Relaxed surfaces of Ga3N3SiC (P3m1)

Miller indices refer to the conventional cell with roughly a = 3.1 Å, c = 10.2 Å. A slab's termination, or an adsorbate's site, needn't be the most stable one. Unless it was free, the lattice is the bulk crystal's, which may come from another functional.

A (10-10) slab (4 C, 12 Ga, 12 N and 4 Si atoms), relaxed in r2SCAN with the first 16 atoms held:
32
Lattice="3.1474 0 0 0 10.3165 0 0 0 23.0257" pbc="T T F"
Ga 1.574 0.025 9.696
N 1.574 3.342 9.696
Ga 1.574 5.263 9.696
C 1.574 8.304 9.696
N 0 0.73 10.604
Ga 0 2.651 10.604
N 0 5.954 10.604
Si 0 7.77 10.604
Ga 0 0.025 12.421
N 0 3.342 12.421
Ga 0 5.263 12.421
C 0 8.304 12.421
N 1.574 0.73 13.33
Ga 1.574 2.651 13.33
N 1.574 5.954 13.33
Si 1.574 7.77 13.33
N 0 3.406 6.963
Ga 0 5.204 7.13
C 0 8.319 7.073
Ga 0 10.199 7.164
Ga 1.574 2.712 7.725
N 1.574 0.776 7.82
Si 1.574 7.805 7.818
N 1.574 5.99 7.866
Ga 1.574 0.093 15.233
N 1.574 3.372 15.244
Ga 1.574 5.281 15.229
C 1.574 8.379 15.177
Si 0 7.646 15.717
Ga 0 2.503 15.86
N 0 6.014 15.996
N 0 0.722 16.078

A (11-20) slab (7 C, 21 Ga, 21 N and 7 Si atoms), relaxed in r2SCAN:
56
Lattice="5.4514 0 0 0 10.3165 0 0 0 23.3822" pbc="T T F"
N 1.816 0.754 6.931
N 5.434 3.398 6.911
N 1.818 6.027 7.005
C 0.006 8.337 7.037
Ga 1.622 2.55 7.121
Ga 0.149 5.202 7.091
Ga 0.173 10.224 7.144
Si 1.612 7.67 7.298
Ga 2.743 0.053 8.476
N 4.547 0.755 8.503
Ga 4.525 2.678 8.454
N 2.716 3.351 8.5
Ga 2.754 5.267 8.49
N 4.55 5.962 8.529
Si 4.549 7.774 8.527
C 2.755 8.339 8.571
Ga 0.005 0.034 10.119
N 1.829 0.735 10.104
Ga 1.809 2.656 10.117
N 5.436 3.339 10.097
Ga 0.011 5.262 10.121
N 1.834 5.958 10.112
Si 1.812 7.774 10.147
C 5.447 8.304 10.131
Ga 2.725 0.039 11.691
N 4.546 0.739 11.691
Ga 4.545 2.661 11.691
N 2.72 3.346 11.691
Ga 2.731 5.269 11.691
N 4.55 5.955 11.691
Si 4.55 7.773 11.691
C 2.737 8.315 11.691
Si 1.812 7.774 13.235
Ga 0.005 0.034 13.263
N 1.829 0.735 13.278
Ga 1.809 2.656 13.265
N 5.436 3.339 13.285
Ga 0.011 5.262 13.261
N 1.834 5.958 13.27
C 5.447 8.304 13.251
C 2.755 8.339 14.811
Ga 2.743 0.053 14.907
N 4.547 0.755 14.879
Ga 4.525 2.678 14.928
N 2.716 3.351 14.882
Ga 2.754 5.267 14.893
N 4.55 5.962 14.854
Si 4.549 7.774 14.856
Si 1.612 7.67 16.084
Ga 0.173 10.224 16.238
Ga 1.622 2.55 16.261
Ga 0.149 5.202 16.291
C 0.006 8.337 16.346
N 1.818 6.027 16.377
N 1.816 0.754 16.451
N 5.434 3.398 16.471

A (11-21) slab (14 C, 42 Ga, 42 N and 14 Si atoms), relaxed in r2SCAN with the first 44 atoms held:
112
Lattice="10.7859 0 0 -2.7553 10.549 0 0 0 24.8299" pbc="T T F"
Ga 9.432 2.464 10.389
Ga 8.054 7.738 10.389
N -0.22 0.882 10.495
N -1.598 6.156 10.495
Ga 1.617 1.361 10.785
Ga 0.239 6.636 10.785
N 1.818 3.292 10.889
N 0.441 8.567 10.889
Ga 3.656 3.772 11.179
Ga 2.279 9.047 11.179
N 4.777 2.187 11.283
N 3.399 7.461 11.283
Si 6.513 2.64 11.557
C 6.565 4.532 11.637
Si 5.136 7.915 11.557
C 5.187 9.806 11.637
Ga 8.514 5.041 11.944
Ga 7.136 10.315 11.944
N 9.647 3.459 12.051
N 8.27 8.733 12.051
Ga 0.698 3.939 12.34
Ga -0.679 9.213 12.34
N 2.278 0.595 12.444
N 0.9 5.869 12.444
Ga 4.115 1.075 12.734
Ga 2.738 6.349 12.734
N 3.858 4.764 12.838
N 2.481 10.038 12.838
Si 5.595 5.218 13.112
Si 4.217 10.492 13.112
C 7.024 1.835 13.193
C 5.646 7.109 13.193
Ga 8.973 2.344 13.5
Ga 7.595 7.618 13.5
N 10.107 0.762 13.606
N 8.729 6.036 13.606
Ga 1.158 1.241 13.896
Ga -0.22 6.516 13.896
N 1.359 3.172 14
N -0.018 8.447 14
Ga 3.197 3.652 14.29
Ga 1.819 8.927 14.29
N 4.317 2.067 14.394
N 2.94 7.341 14.394
N 0.462 0.972 7.286
Ga 9.919 2.267 7.388
N -1.274 6.328 7.371
Ga 8.152 7.581 7.56
N 2.41 3.476 7.749
C 8.18 1.43 7.758
Ga 2.047 1.663 7.8
Ga 0.41 6.92 7.813
N 0.992 8.682 7.767
N 5.277 2.247 8.178
Ga 4.18 3.728 8.185
N 4.062 7.623 8.15
Ga 2.747 8.95 8.194
C 8.46 0.253 8.419
Si 5.736 7.576 8.382
Si 6.915 2.678 8.544
C 7.034 4.527 8.591
Ga 8.912 5.081 8.748
Ga 7.691 10.476 8.691
N -0.639 3.554 8.849
N -2.071 8.861 8.906
Ga 1.213 4.076 9.13
Ga -0.187 9.351 9.145
N 2.761 0.704 9.323
N 1.365 6.015 9.257
Ga 3.237 6.466 9.549
Ga 4.602 1.18 9.565
N 4.337 4.898 9.728
N 2.985 10.138 9.697
Si 7.418 0.159 10.031
Si 6.103 5.241 9.976
C 6.148 7.173 10.126
C 7.478 1.986 10.228
Si 6.037 2.531 14.642
Si 4.664 7.799 14.595
C 4.761 9.687 14.723
C 6.11 4.421 14.786
Ga 8.063 4.899 15.108
Ga 6.72 10.221 15.121
N 9.243 3.356 15.233
N 7.809 8.624 15.197
Ga -1.141 9.108 15.507
N 1.799 0.46 15.57
Ga 0.351 3.829 15.59
N 0.437 5.776 15.62
Ga 3.613 0.939 15.888
N 3.355 4.716 15.853
Ga 2.27 6.237 15.916
N 2.021 9.921 15.936
Si 3.737 10.325 16.142
Si 5.048 5.057 16.277
C 5.209 7.015 16.283
C 6.608 1.657 16.354
Ga 8.542 2.065 16.441
Ga 7.134 7.32 16.407
N 9.732 0.688 16.761
N 8.268 5.918 16.751
Ga -0.817 6.553 16.831
Ga 0.674 1.35 16.877
N 1.157 3.106 17.192
N -0.506 8.356 17.171
Ga 1.262 8.713 17.245
Si 4.11 8.107 17.252
Si 5.359 2.459 17.517
Ga 3.026 3.456 17.49
N 2.592 7.426 17.458
N 3.879 1.624 17.595
C 5.027 4.138 17.83
